Relaxed structures from a DFT study of Al at the coincidence interface of Rh(111) with β-Si3N4(0001)

They can include metastable forms and reference structures, such as a clean host or a free molecule. Learned potentials proposed many of the starting structures, and made any amorphous part.

A slab (AlN96Rh124Si72), relaxed in r2SCAN with the first 67 atoms held:
293
Lattice="13.4368 0 0 -6.7184 11.6366 0 0 0 34" pbc="T T F"
N 11.208 1.063 15.329
N 2.041 1.396 15.323
N 6.912 1.42 15.329
N 4.489 4.951 15.323
N 0.187 5.293 15.323
N 8.804 5.268 15.328
N -2.246 8.872 15.328
N 6.876 9.137 15.328
N 2.033 9.157 15.329
Si 5.164 1.599 15.392
Si -1.199 2.487 15.392
Si 9.484 3.669 15.429
Si -1.53 5.523 15.445
Si 5.546 6.323 15.445
Si 2.751 7.554 15.392
Si 5.152 9.348 15.429
Si -1.201 10.26 15.429
Si -4.018 11.432 15.445
N -2.229 3.907 15.501
N 4.496 7.736 15.501
N -2.269 11.634 15.501
N 2.239 3.88 16.629
N 8.957 0.001 16.717
Si 1.521 2.249 16.732
N -0.155 2.424 16.71
N 4.697 2.535 16.71
Si 4.01 4.074 16.732
Si 1.185 5.317 16.732
N 2.175 6.682 16.71
N -4.48 7.759 16.713
Si 10.708 0.245 16.761
Si 7.87 1.396 16.761
N 9.006 2.753 16.848
Si 8.342 6.039 16.802
N 6.59 6.101 16.846
N -1.86 6.539 16.846
Si -2.683 8.087 16.802
Si 7.775 9.151 16.802
Si 1.574 9.999 16.761
N 4.597 10.22 16.848
N -0.169 10.304 16.848
N -4.733 10.638 16.846
Rh 6.217 4.757 18.527
Rh -0.51 6.887 18.527
Rh -5.709 11.633 18.527
Rh 10.272 2.327 18.563
Rh 8.904 4.658 18.646
Rh -1.767 9.263 18.646
Rh 3.595 9.336 18.563
Rh 6.298 9.356 18.646
Rh -0.433 11.614 18.563
Rh -0.466 2.344 18.696
Rh 4.921 2.306 18.696
Rh 2.261 6.99 18.696
Rh 3.647 0.03 18.823
Rh 8.957 0.001 18.842
Rh 11.728 0.05 18.779
Rh 7.529 2.376 18.779
Rh -1.799 4.586 18.823
Rh -3.114 6.835 18.813
Rh 4.869 7.025 18.823
Rh 7.474 7.038 18.813
Rh 0.896 9.214 18.779
Rh -4.362 9.404 18.813
Rh 2.267 2.317 18.878
Rh 0.871 4.637 18.878
Rh 3.578 4.686 18.878
N 4.478 -0.001 6.502
N -2.242 3.881 6.502
N 4.48 7.76 6.502
N 11.189 1.039 6.701
N 2.023 1.425 6.703
N 6.942 1.414 6.701
N 4.473 4.921 6.703
N 0.221 5.295 6.703
N 8.74 5.308 6.708
N -2.248 8.796 6.708
N 2.022 9.186 6.701
N 6.943 9.172 6.708
Si 5.361 1.446 6.944
Si 12.006 2.394 6.944
Si 2.786 7.801 6.944
Si 2.787 0.04 6.952
Si 9.504 3.922 6.95
Si -1.36 5.325 6.952
Si 5.29 6.274 6.952
Si 5.361 9.204 6.95
Si -1.43 10.15 6.95
N 8.957 0.001 8.095
Si 10.698 0.184 8.064
Si 7.929 1.417 8.064
Si 1.528 2.28 8.065
N 2.239 3.88 8.096
Si 3.98 4.064 8.065
Si 1.209 5.296 8.065
Si 8.245 6.16 8.071
N -4.48 7.759 8.104
Si -2.739 7.942 8.071
Si 7.929 9.175 8.071
Si 1.527 10.039 8.065
N 4.666 2.42 8.159
N -0.239 2.508 8.159
N 9.008 2.833 8.166
N -2.054 6.299 8.17
N 6.48 6.388 8.17
N 2.29 6.712 8.159
N 4.666 10.178 8.166
N -0.239 10.266 8.166
N -4.428 10.59 8.17
N 4.478 0.001 9.573
N 11.226 0.994 9.583
N 1.965 1.417 9.585
N 6.963 1.469 9.583
Si 5.214 1.614 9.627
Si -1.211 2.436 9.627
Si 9.432 3.71 9.637
N -2.241 3.88 9.573
N 4.508 4.875 9.585
N 0.243 5.348 9.585
N 8.683 5.297 9.59
Si -1.506 5.494 9.64
Si 5.509 6.316 9.64
Si 2.714 7.59 9.627
N 4.479 7.759 9.573
N -2.211 8.752 9.59
N 1.964 9.177 9.583
N 6.962 9.227 9.59
Si 5.214 9.372 9.637
Si -1.211 10.194 9.637
Si -4.005 11.467 9.64
N 8.957 0.001 11.034
Si 10.702 0.186 11.025
Si 7.925 1.42 11.025
Si 1.527 2.274 11.025
N 2.239 3.88 11.038
Si 3.985 4.066 11.026
Si 1.204 5.299 11.025
Si 8.246 6.154 11.033
N -4.48 7.759 11.044
Si -2.735 7.946 11.033
Si 7.923 9.177 11.033
Si 1.526 10.034 11.025
N -0.227 2.454 11.051
N 4.707 2.458 11.051
N 8.956 2.849 11.064
N -2.013 6.338 11.068
N 6.493 6.333 11.068
N 2.237 6.728 11.051
N -0.227 10.213 11.064
N 4.706 10.214 11.064
N -4.483 10.606 11.068
N 4.475 -0.001 12.518
N 11.214 1.024 12.472
N 1.995 1.408 12.473
N 6.943 1.444 12.472
Si 5.189 1.607 12.495
Si -1.205 2.461 12.495
Si 9.451 3.693 12.513
N -2.24 3.884 12.518
N 4.502 4.905 12.473
N 0.22 5.327 12.473
N 8.719 5.291 12.48
Si -1.53 5.494 12.521
Si 5.521 6.337 12.521
Si 2.732 7.572 12.495
N 4.481 7.757 12.518
N -2.223 8.787 12.48
N 1.996 9.172 12.472
N 6.939 9.199 12.48
Si 5.189 9.364 12.513
Si -1.205 10.22 12.513
Si -3.993 11.446 12.521
N 8.957 0.001 13.94
Si 10.706 0.185 13.911
Si 7.924 1.423 13.911
Si 1.523 2.269 13.908
N -0.227 2.453 13.925
N 4.707 2.458 13.925
N 2.239 3.88 13.927
Si 3.992 4.066 13.908
Si 1.202 5.305 13.908
Si 8.258 6.146 13.924
N 2.236 6.729 13.925
N -4.48 7.759 13.946
Si -2.734 7.96 13.924
Si 7.91 9.171 13.924
Si 1.524 10.032 13.911
N 8.962 2.843 13.956
N 6.509 6.32 13.964
N -2.009 6.358 13.964
N -0.225 10.221 13.957
N 4.697 10.213 13.956
N -4.502 10.599 13.964
Rh 6.286 1.526 20.849
Rh 11.618 1.544 20.848
Rh 2.25 8.555 20.849
Rh 0.888 1.522 20.919
Rh 4.951 3.884 20.917
Rh 0.876 6.219 20.918
Rh 8.921 6.185 20.915
Rh -3.103 8.508 20.913
Rh 4.915 8.555 20.947
Rh 7.617 8.569 20.913
Rh 3.635 1.543 20.975
Rh 8.953 1.555 20.959
Rh -0.478 3.832 20.976
Rh 2.239 3.873 21.038
Rh 7.6 3.889 20.963
Rh 10.286 3.851 20.95
Rh -1.784 6.182 20.964
Rh 3.56 6.249 20.977
Rh 6.248 6.204 20.966
Rh -0.453 8.51 20.963
Rh 0.889 10.848 20.957
Rh -4.467 10.875 20.967
Rh -1.765 10.854 20.952
Rh 3.592 10.857 20.961
Rh 6.289 10.861 20.966
Rh -0.437 0.772 23.133
Rh 2.243 0.764 23.131
Rh 4.939 0.773 23.14
Rh 7.617 0.774 23.128
Rh 10.302 0.767 23.128
Rh 6.263 3.106 23.132
Rh 8.948 3.104 23.143
Rh 11.641 3.084 23.142
Rh -0.458 5.425 23.128
Rh 4.931 5.432 23.128
Rh 10.288 5.416 23.13
Rh 0.89 7.743 23.134
Rh 3.574 7.763 23.14
Rh 6.269 7.77 23.129
Rh 8.957 7.753 23.096
Rh -3.122 10.072 23.132
Rh -0.45 10.067 23.145
Rh 2.234 10.079 23.128
Rh 4.939 10.085 23.146
Rh 0.888 3.099 23.17
Rh 3.585 3.091 23.171
Rh 2.244 5.431 23.169
Rh 7.597 5.434 23.153
Rh -1.792 7.735 23.153
Rh -5.807 10.089 23.156
Rh 0.895 0 25.325
Rh -0.456 2.318 25.317
Rh 4.932 2.316 25.317
Rh 7.609 2.317 25.319
Rh 10.296 2.319 25.3
Rh -1.794 4.644 25.32
Rh 0.903 4.638 25.349
Rh 3.57 4.645 25.348
Rh 6.264 4.643 25.321
Rh 8.954 4.65 25.314
Rh -3.141 6.969 25.303
Rh -0.443 6.971 25.323
Rh 2.241 6.981 25.32
Rh 4.925 6.977 25.322
Rh 7.611 6.983 25.302
Rh -4.472 9.302 25.304
Rh -1.792 9.298 25.318
Rh 0.9 9.3 25.321
Rh 3.584 9.306 25.302
Rh 6.274 9.303 25.318
Rh -3.133 11.629 25.323
Rh -0.446 11.628 25.302
Rh 2.239 11.628 25.311
Rh 4.926 11.635 25.322
Rh 2.243 2.332 25.35
Rh 6.268 1.544 27.472
Rh 8.955 1.54 27.466
Rh 0.885 1.555 27.482
Rh 3.596 1.55 27.486
Rh 11.643 1.552 27.472
Rh -0.455 3.865 27.486
Al 2.239 3.872 27.514
Rh 4.927 3.866 27.481
Rh 7.627 3.875 27.478
Rh 10.286 3.874 27.475
Rh -1.783 6.197 27.459
Rh 0.901 6.203 27.48
Rh 3.581 6.207 27.484
Rh 6.264 6.193 27.459
Rh 8.956 6.207 27.461
Rh -3.141 8.524 27.462
Rh -0.455 8.535 27.479
Rh 2.243 8.527 27.471
Rh 4.933 8.539 27.475
Rh 7.621 8.526 27.464
Rh -1.785 10.845 27.474
Rh 6.264 10.847 27.478
Rh -4.483 10.867 27.459
Rh 0.904 10.857 27.467
Rh 3.576 10.861 27.467

A slab (AlN96Rh124Si72), relaxed in r2SCAN with the first 67 atoms held:
293
Lattice="13.4368 0 0 -6.7184 11.6366 0 0 0 34" pbc="T T F"
N 11.208 1.063 15.329
N 2.041 1.396 15.323
N 6.912 1.42 15.329
N 4.489 4.951 15.323
N 0.187 5.293 15.323
N 8.804 5.268 15.328
N -2.246 8.872 15.328
N 6.876 9.137 15.328
N 2.033 9.157 15.329
Si 5.164 1.599 15.392
Si -1.199 2.487 15.392
Si 9.484 3.669 15.429
Si -1.53 5.523 15.445
Si 5.546 6.323 15.445
Si 2.751 7.554 15.392
Si 5.152 9.348 15.429
Si -1.201 10.26 15.429
Si -4.018 11.432 15.445
N -2.229 3.907 15.501
N 4.496 7.736 15.501
N -2.269 11.634 15.501
N 2.239 3.88 16.629
N 8.957 0.001 16.717
Si 1.521 2.249 16.732
N -0.155 2.424 16.71
N 4.697 2.535 16.71
Si 4.01 4.074 16.732
Si 1.185 5.317 16.732
N 2.175 6.682 16.71
N -4.48 7.759 16.713
Si 10.708 0.245 16.761
Si 7.87 1.396 16.761
N 9.006 2.753 16.848
Si 8.342 6.039 16.802
N 6.59 6.101 16.846
N -1.86 6.539 16.846
Si -2.683 8.087 16.802
Si 7.775 9.151 16.802
Si 1.574 9.999 16.761
N 4.597 10.22 16.848
N -0.169 10.304 16.848
N -4.733 10.638 16.846
Rh 6.217 4.757 18.527
Rh -0.51 6.887 18.527
Rh -5.709 11.633 18.527
Rh 10.272 2.327 18.563
Rh 8.904 4.658 18.646
Rh -1.767 9.263 18.646
Rh 3.595 9.336 18.563
Rh 6.298 9.356 18.646
Rh -0.433 11.614 18.563
Rh -0.466 2.344 18.696
Rh 4.921 2.306 18.696
Rh 2.261 6.99 18.696
Rh 3.647 0.03 18.823
Rh 8.957 0.001 18.842
Rh 11.728 0.05 18.779
Rh 7.529 2.376 18.779
Rh -1.799 4.586 18.823
Rh -3.114 6.835 18.813
Rh 4.869 7.025 18.823
Rh 7.474 7.038 18.813
Rh 0.896 9.214 18.779
Rh -4.362 9.404 18.813
Rh 2.267 2.317 18.878
Rh 0.871 4.637 18.878
Rh 3.578 4.686 18.878
N 4.478 -0.001 6.501
N -2.242 3.881 6.501
N 4.48 7.76 6.501
N 11.188 1.04 6.701
N 2.023 1.425 6.703
N 6.942 1.415 6.701
N 4.473 4.921 6.703
N 0.22 5.294 6.703
N 8.74 5.308 6.707
N -2.248 8.797 6.707
N 2.022 9.186 6.701
N 6.943 9.172 6.708
Si 5.36 1.446 6.943
Si 12.006 2.394 6.943
Si 2.786 7.801 6.943
Si 2.787 0.04 6.952
Si 9.504 3.922 6.95
Si -1.36 5.326 6.951
Si 5.29 6.275 6.951
Si 5.361 9.204 6.95
Si -1.43 10.151 6.95
N 8.957 0.001 8.094
Si 10.698 0.184 8.064
Si 7.928 1.417 8.064
Si 1.528 2.28 8.064
N 2.239 3.88 8.095
Si 3.98 4.064 8.064
Si 1.209 5.296 8.064
Si 8.245 6.16 8.071
N -4.48 7.759 8.102
Si -2.739 7.942 8.071
Si 7.929 9.175 8.071
Si 1.527 10.039 8.064
N 4.666 2.42 8.159
N -0.239 2.508 8.159
N 9.008 2.833 8.166
N -2.054 6.299 8.169
N 6.48 6.388 8.169
N 2.289 6.712 8.159
N 4.666 10.178 8.166
N -0.239 10.266 8.166
N -4.429 10.59 8.169
N 4.478 0.001 9.572
N 11.225 0.995 9.583
N 1.965 1.418 9.584
N 6.963 1.469 9.583
Si 5.214 1.614 9.627
Si -1.211 2.437 9.627
Si 9.432 3.711 9.636
N -2.241 3.88 9.572
N 4.508 4.875 9.584
N 0.243 5.348 9.584
N 8.683 5.298 9.59
Si -1.506 5.494 9.639
Si 5.508 6.316 9.639
Si 2.713 7.59 9.627
N 4.478 7.759 9.572
N -2.211 8.753 9.59
N 1.965 9.177 9.583
N 6.962 9.226 9.59
Si 5.214 9.372 9.636
Si -1.211 10.194 9.636
Si -4.005 11.467 9.639
N 8.957 0.001 11.034
Si 10.702 0.186 11.024
Si 7.925 1.42 11.024
Si 1.527 2.274 11.025
N 2.239 3.88 11.038
Si 3.985 4.066 11.025
Si 1.204 5.299 11.025
Si 8.246 6.154 11.033
N -4.479 7.759 11.044
Si -2.734 7.946 11.033
Si 7.923 9.177 11.033
Si 1.526 10.035 11.024
N -0.227 2.454 11.05
N 4.707 2.458 11.05
N 8.956 2.85 11.063
N -2.012 6.339 11.067
N 6.493 6.332 11.067
N 2.236 6.729 11.05
N -0.227 10.212 11.063
N 4.707 10.215 11.063
N -4.483 10.606 11.067
N 4.475 -0.001 12.518
N 11.214 1.024 12.472
N 1.995 1.408 12.472
N 6.943 1.444 12.472
Si 5.189 1.607 12.495
Si -1.205 2.461 12.495
Si 9.451 3.693 12.512
N -2.24 3.884 12.518
N 4.501 4.905 12.472
N 0.22 5.327 12.472
N 8.72 5.291 12.48
Si -1.53 5.494 12.52
Si 5.521 6.337 12.52
Si 2.732 7.572 12.495
N 4.481 7.757 12.518
N -2.224 8.787 12.48
N 1.997 9.172 12.472
N 6.939 9.198 12.48
Si 5.189 9.364 12.512
Si -1.205 10.22 12.512
Si -3.993 11.446 12.52
N 8.957 0.001 13.941
Si 10.706 0.185 13.911
Si 7.924 1.424 13.911
Si 1.523 2.269 13.908
N -0.227 2.453 13.924
N 4.707 2.458 13.924
N 2.239 3.88 13.928
Si 3.992 4.066 13.908
Si 1.202 5.305 13.908
Si 8.258 6.146 13.924
N 2.235 6.729 13.924
N -4.48 7.759 13.948
Si -2.733 7.96 13.924
Si 7.91 9.171 13.924
Si 1.524 10.032 13.911
N 8.962 2.843 13.956
N 6.509 6.32 13.964
N -2.009 6.358 13.964
N -0.225 10.221 13.956
N 4.698 10.213 13.956
N -4.502 10.599 13.964
Rh 6.277 1.53 20.846
Rh 11.626 1.55 20.845
Rh 2.25 8.546 20.846
Rh 0.89 1.524 20.92
Rh 4.949 3.885 20.919
Rh 0.877 6.219 20.919
Rh 8.921 6.186 20.913
Rh -3.103 8.508 20.912
Rh 7.617 8.57 20.912
Rh 3.63 1.541 20.978
Rh 8.954 1.552 20.962
Rh -0.479 3.837 20.978
Rh 2.239 3.873 21.032
Rh 7.6 3.888 20.968
Rh 10.285 3.851 20.954
Rh -1.786 6.184 20.962
Rh 3.564 6.249 20.978
Rh 6.25 6.204 20.963
Rh -0.453 8.511 20.967
Rh 4.916 8.557 20.951
Rh -4.467 10.873 20.962
Rh -1.765 10.854 20.955
Rh 0.892 10.852 20.962
Rh 3.588 10.859 20.965
Rh 6.289 10.863 20.969
Rh -0.443 0.771 23.137
Rh 2.243 0.774 23.143
Rh 4.944 0.771 23.144
Rh 7.62 0.771 23.137
Rh 10.299 0.763 23.137
Rh 6.267 3.102 23.137
Rh 11.636 3.081 23.146
Rh -0.448 5.42 23.143
Rh 4.92 5.427 23.143
Rh 10.289 5.412 23.131
Rh 0.891 7.749 23.137
Rh 3.573 7.77 23.143
Rh 6.266 7.769 23.129
Rh 8.957 7.752 23.093
Rh -3.12 10.074 23.131
Rh 2.233 10.086 23.14
Rh 0.884 3.098 23.165
Rh 3.587 3.089 23.165
Rh 8.947 3.095 23.151
Rh 2.244 5.437 23.164
Rh 7.596 5.431 23.153
Rh -1.789 7.735 23.153
Rh -5.809 10.091 23.155
Rh -0.444 10.071 23.151
Rh 4.931 10.089 23.152
Rh 11.633 -0.001 25.332
Rh -0.457 2.317 25.306
Rh 2.241 2.325 25.335
Rh 4.932 2.314 25.306
Rh 7.614 2.306 25.332
Rh 10.291 2.309 25.314
Rh 0.898 4.645 25.333
Rh 3.576 4.649 25.332
Rh 8.954 4.646 25.321
Rh -1.789 4.658 25.322
Rh 6.26 4.657 25.322
Rh -3.146 6.973 25.299
Rh -0.452 6.964 25.323
Rh 2.241 6.985 25.305
Rh 4.934 6.968 25.321
Rh 7.616 6.986 25.298
Rh -4.472 9.296 25.301
Rh -1.789 9.302 25.323
Rh 0.904 9.312 25.332
Rh 3.58 9.317 25.314
Rh 6.271 9.306 25.323
Rh -5.811 11.635 25.322
Rh -3.147 11.627 25.322
Rh -0.436 11.628 25.313
Al 2.239 11.63 25.321
Rh 0.893 1.549 27.473
Rh 3.588 1.545 27.476
Rh 6.269 1.544 27.472
Rh 8.955 1.528 27.452
Rh 11.642 1.551 27.472
Rh -0.455 3.873 27.477
Rh 2.239 3.876 27.49
Rh 4.926 3.874 27.471
Rh 7.607 3.879 27.474
Rh 10.304 3.878 27.471
Rh -1.794 6.206 27.467
Rh 0.896 6.205 27.47
Rh 3.585 6.208 27.475
Rh 6.275 6.202 27.467
Rh 8.957 6.201 27.461
Rh -3.135 8.53 27.462
Rh -0.449 8.523 27.476
Rh 2.242 8.533 27.469
Rh 4.927 8.526 27.472
Rh 7.613 8.53 27.463
Rh -4.483 10.854 27.469
Rh -1.797 10.86 27.471
Rh 0.911 10.866 27.452
Rh 3.568 10.868 27.453
Rh 6.276 10.862 27.473

A slab (AlN96Rh125Si72), relaxed in r2SCAN with the first 67 atoms held:
294
Lattice="13.4368 0 0 -6.7184 11.6366 0 0 0 34" pbc="T T F"
N 11.208 1.063 15.329
N 2.041 1.396 15.323
N 6.912 1.42 15.329
N 4.489 4.951 15.323
N 0.187 5.293 15.323
N 8.804 5.268 15.328
N -2.246 8.872 15.328
N 6.876 9.137 15.328
N 2.033 9.157 15.329
Si 5.164 1.599 15.392
Si -1.199 2.487 15.392
Si 9.484 3.669 15.429
Si -1.53 5.523 15.445
Si 5.546 6.323 15.445
Si 2.751 7.554 15.392
Si 5.152 9.348 15.429
Si -1.201 10.26 15.429
Si -4.018 11.432 15.445
N -2.229 3.907 15.501
N 4.496 7.736 15.501
N -2.269 11.634 15.501
N 2.239 3.88 16.629
N 8.957 0.001 16.717
Si 1.521 2.249 16.732
N -0.155 2.424 16.71
N 4.697 2.535 16.71
Si 4.01 4.074 16.732
Si 1.185 5.317 16.732
N 2.175 6.682 16.71
N -4.48 7.759 16.713
Si 10.708 0.245 16.761
Si 7.87 1.396 16.761
N 9.006 2.753 16.848
Si 8.342 6.039 16.802
N 6.59 6.101 16.846
N -1.86 6.539 16.846
Si -2.683 8.087 16.802
Si 7.775 9.151 16.802
Si 1.574 9.999 16.761
N 4.597 10.22 16.848
N -0.169 10.304 16.848
N -4.733 10.638 16.846
Rh 6.217 4.757 18.527
Rh -0.51 6.887 18.527
Rh -5.709 11.633 18.527
Rh 10.272 2.327 18.563
Rh 8.904 4.658 18.646
Rh -1.767 9.263 18.646
Rh 3.595 9.336 18.563
Rh 6.298 9.356 18.646
Rh -0.433 11.614 18.563
Rh -0.466 2.344 18.696
Rh 4.921 2.306 18.696
Rh 2.261 6.99 18.696
Rh 3.647 0.03 18.823
Rh 8.957 0.001 18.842
Rh 11.728 0.05 18.779
Rh 7.529 2.376 18.779
Rh -1.799 4.586 18.823
Rh -3.114 6.835 18.813
Rh 4.869 7.025 18.823
Rh 7.474 7.038 18.813
Rh 0.896 9.214 18.779
Rh -4.362 9.404 18.813
Rh 2.267 2.317 18.878
Rh 0.871 4.637 18.878
Rh 3.578 4.686 18.878
Al -3.462 6.935 6.066
N -2.227 3.914 6.496
N 4.459 7.77 6.492
N -2.273 11.604 6.487
N 11.187 1.082 6.71
N 2.009 1.442 6.692
N 6.91 1.391 6.685
N 4.474 4.918 6.691
N 0.186 5.397 6.685
N 8.848 5.412 6.711
Si -1.433 5.614 6.651
N 2.006 9.197 6.685
N 6.933 9.154 6.678
N -2.328 8.743 6.75
Si 2.756 0.055 6.947
Si 5.331 1.429 6.942
Si 9.578 3.933 6.943
Si 2.752 7.8 6.937
Si 5.344 9.208 6.938
Si 11.998 2.449 6.954
Si 5.255 6.287 6.953
Si -1.482 10.126 6.958
N -4.439 7.741 7.945
Si 7.905 1.427 8.045
Si 1.156 5.308 8.029
Si 7.911 9.204 8.046
N 8.943 0.017 8.074
Si 10.694 0.208 8.056
Si 1.512 2.302 8.062
N 4.646 2.423 8.143
N 8.935 2.902 8.126
N 2.22 3.897 8.065
Si 3.955 4.073 8.056
Si 8.202 6.149 8.14
Si 1.52 10.043 8.056
N 4.674 10.194 8.149
N -0.241 2.525 8.161
N -2.032 6.359 8.215
N 6.473 6.38 8.161
N 2.283 6.714 8.153
N -0.277 10.223 8.15
N -4.435 10.589 8.159
Si -2.668 7.965 8.259
N 4.478 7.762 9.548
N 4.47 0.022 9.55
N 11.211 1.006 9.574
N 1.957 1.426 9.572
N 6.955 1.471 9.566
Si 5.207 1.637 9.622
Si -1.216 2.446 9.625
Si 9.428 3.708 9.636
N 11.175 3.881 9.552
N 4.501 4.874 9.573
N 0.237 5.342 9.574
N 8.672 5.304 9.591
Si -1.501 5.488 9.617
Si 2.702 7.59 9.619
N 1.96 9.187 9.57
N 6.976 9.204 9.56
Si 5.212 9.373 9.625
Si -4.015 11.485 9.643
Si 5.489 6.313 9.651
N -2.22 8.813 9.671
Si -1.204 10.248 9.663
N 8.959 0.006 11.014
Si 10.704 0.192 11.024
Si 7.919 1.419 11.023
Si 1.519 2.281 11.027
N -0.234 2.457 11.042
N 4.705 2.466 11.043
N 8.941 2.855 11.048
N 2.234 3.883 11.016
Si 3.975 4.071 11.029
Si 1.197 5.301 11.017
N 2.233 6.733 11.039
N -4.476 7.759 10.992
Si 7.926 9.184 11.03
Si 1.534 10.041 11.028
N 4.719 10.219 11.045
Si 8.236 6.158 11.054
N -2.01 6.335 11.064
N 6.488 6.334 11.06
Si -2.727 7.933 11.091
N -0.22 10.235 11.067
N -4.489 10.613 11.055
N 4.471 0.002 12.496
N 11.212 1.024 12.464
N 1.99 1.411 12.463
N 6.94 1.444 12.463
Si 5.187 1.612 12.496
Si -1.206 2.461 12.497
Si 9.451 3.691 12.513
N 11.194 3.882 12.5
N 4.498 4.907 12.466
N 0.221 5.327 12.465
N 8.718 5.292 12.474
Si -1.526 5.491 12.523
Si 5.514 6.338 12.528
Si 2.728 7.572 12.494
N 4.48 7.76 12.495
N -2.221 8.791 12.499
N 1.998 9.175 12.464
N 6.942 9.195 12.464
Si 5.19 9.365 12.51
Si -1.204 10.229 12.526
Si -3.998 11.452 12.524
N 8.958 0.002 13.922
Si 10.706 0.187 13.917
Si 7.921 1.423 13.917
Si 1.524 2.271 13.916
N -0.227 2.453 13.915
N 4.706 2.46 13.915
N 8.959 2.844 13.944
N 2.238 3.88 13.906
Si 3.988 4.068 13.917
Si 1.2 5.304 13.914
Si 8.258 6.145 13.935
N 2.235 6.73 13.914
N -4.48 7.758 13.919
Si -2.733 7.956 13.946
Si 7.907 9.171 13.93
Si 1.528 10.032 13.919
N 4.7 10.213 13.942
N 6.508 6.321 13.954
N -2.011 6.355 13.956
N -0.222 10.225 13.95
N -4.504 10.6 13.952
Rh 6.286 1.526 20.849
Rh 11.617 1.545 20.848
Rh 2.25 8.556 20.849
Rh 0.89 1.524 20.923
Rh 4.948 3.885 20.922
Rh 0.877 6.218 20.921
Rh 8.922 6.186 20.915
Rh -3.104 8.508 20.914
Rh 4.916 8.555 20.949
Rh 7.617 8.569 20.914
Rh 3.63 1.54 20.98
Rh 8.952 1.556 20.959
Rh -0.479 3.838 20.981
Rh 2.239 3.873 21.03
Rh 7.598 3.891 20.963
Rh 10.286 3.853 20.952
Rh -1.786 6.184 20.963
Rh 3.565 6.249 20.98
Rh 6.25 6.205 20.965
Rh -0.453 8.508 20.964
Rh 0.889 10.849 20.959
Rh -4.467 10.873 20.964
Rh -1.767 10.855 20.953
Rh 3.593 10.858 20.962
Rh 6.292 10.863 20.966
Rh -0.441 0.772 23.133
Rh 2.244 0.773 23.149
Rh 4.943 0.773 23.14
Rh 7.616 0.775 23.13
Rh 10.303 0.768 23.129
Rh 6.266 3.104 23.133
Rh 8.947 3.105 23.143
Rh 11.637 3.083 23.143
Rh -0.449 5.42 23.149
Rh 4.921 5.428 23.149
Rh 10.289 5.417 23.132
Rh 0.89 7.747 23.133
Rh 3.573 7.767 23.14
Rh 6.268 7.768 23.13
Rh 8.957 7.753 23.093
Rh -3.122 10.074 23.133
Rh -0.45 10.068 23.144
Rh 2.234 10.079 23.13
Rh 4.938 10.087 23.145
Rh 0.887 3.099 23.166
Rh 3.585 3.091 23.166
Rh 2.244 5.434 23.165
Rh 7.595 5.434 23.153
Rh -1.79 7.734 23.153
Rh -5.806 10.091 23.155
Rh 11.643 -0.001 25.324
Rh -0.458 2.319 25.312
Rh 2.241 2.322 25.338
Rh 4.934 2.316 25.312
Rh 7.611 2.317 25.324
Rh 10.294 2.319 25.305
Rh -1.798 4.644 25.324
Rh 0.894 4.646 25.338
Rh 6.268 4.644 25.323
Rh 8.953 4.648 25.319
Rh 3.58 4.651 25.336
Rh -3.143 6.973 25.299
Rh -0.443 6.977 25.324
Rh 2.241 6.987 25.311
Rh 4.925 6.984 25.324
Rh 7.614 6.986 25.298
Rh -4.472 9.299 25.3
Rh -1.789 9.3 25.32
Rh 0.9 9.304 25.324
Rh 3.584 9.31 25.304
Rh 6.272 9.306 25.32
Rh -5.828 11.635 25.324
Rh -3.128 11.628 25.325
Rh -0.444 11.628 25.304
Rh 2.239 11.63 25.313
Rh 0.894 1.548 27.476
Rh 3.587 1.545 27.479
Rh 6.271 1.544 27.471
Rh 8.955 1.545 27.471
Rh 11.64 1.552 27.471
Rh -0.455 3.874 27.481
Rh 2.239 3.877 27.493
Rh 4.927 3.876 27.475
Rh 7.612 3.878 27.478
Rh 10.299 3.878 27.476
Rh -1.791 6.206 27.461
Rh 0.896 6.206 27.474
Rh 3.584 6.209 27.479
Rh 6.272 6.203 27.461
Rh 8.956 6.207 27.46
Rh -3.138 8.529 27.462
Rh -0.449 8.529 27.479
Rh 2.243 8.533 27.471
Rh 4.927 8.533 27.476
Rh 7.617 8.529 27.463
Rh -4.482 10.859 27.462
Rh -1.791 10.857 27.476
Rh 0.9 10.859 27.471
Rh 3.581 10.863 27.472
Rh 6.271 10.86 27.478
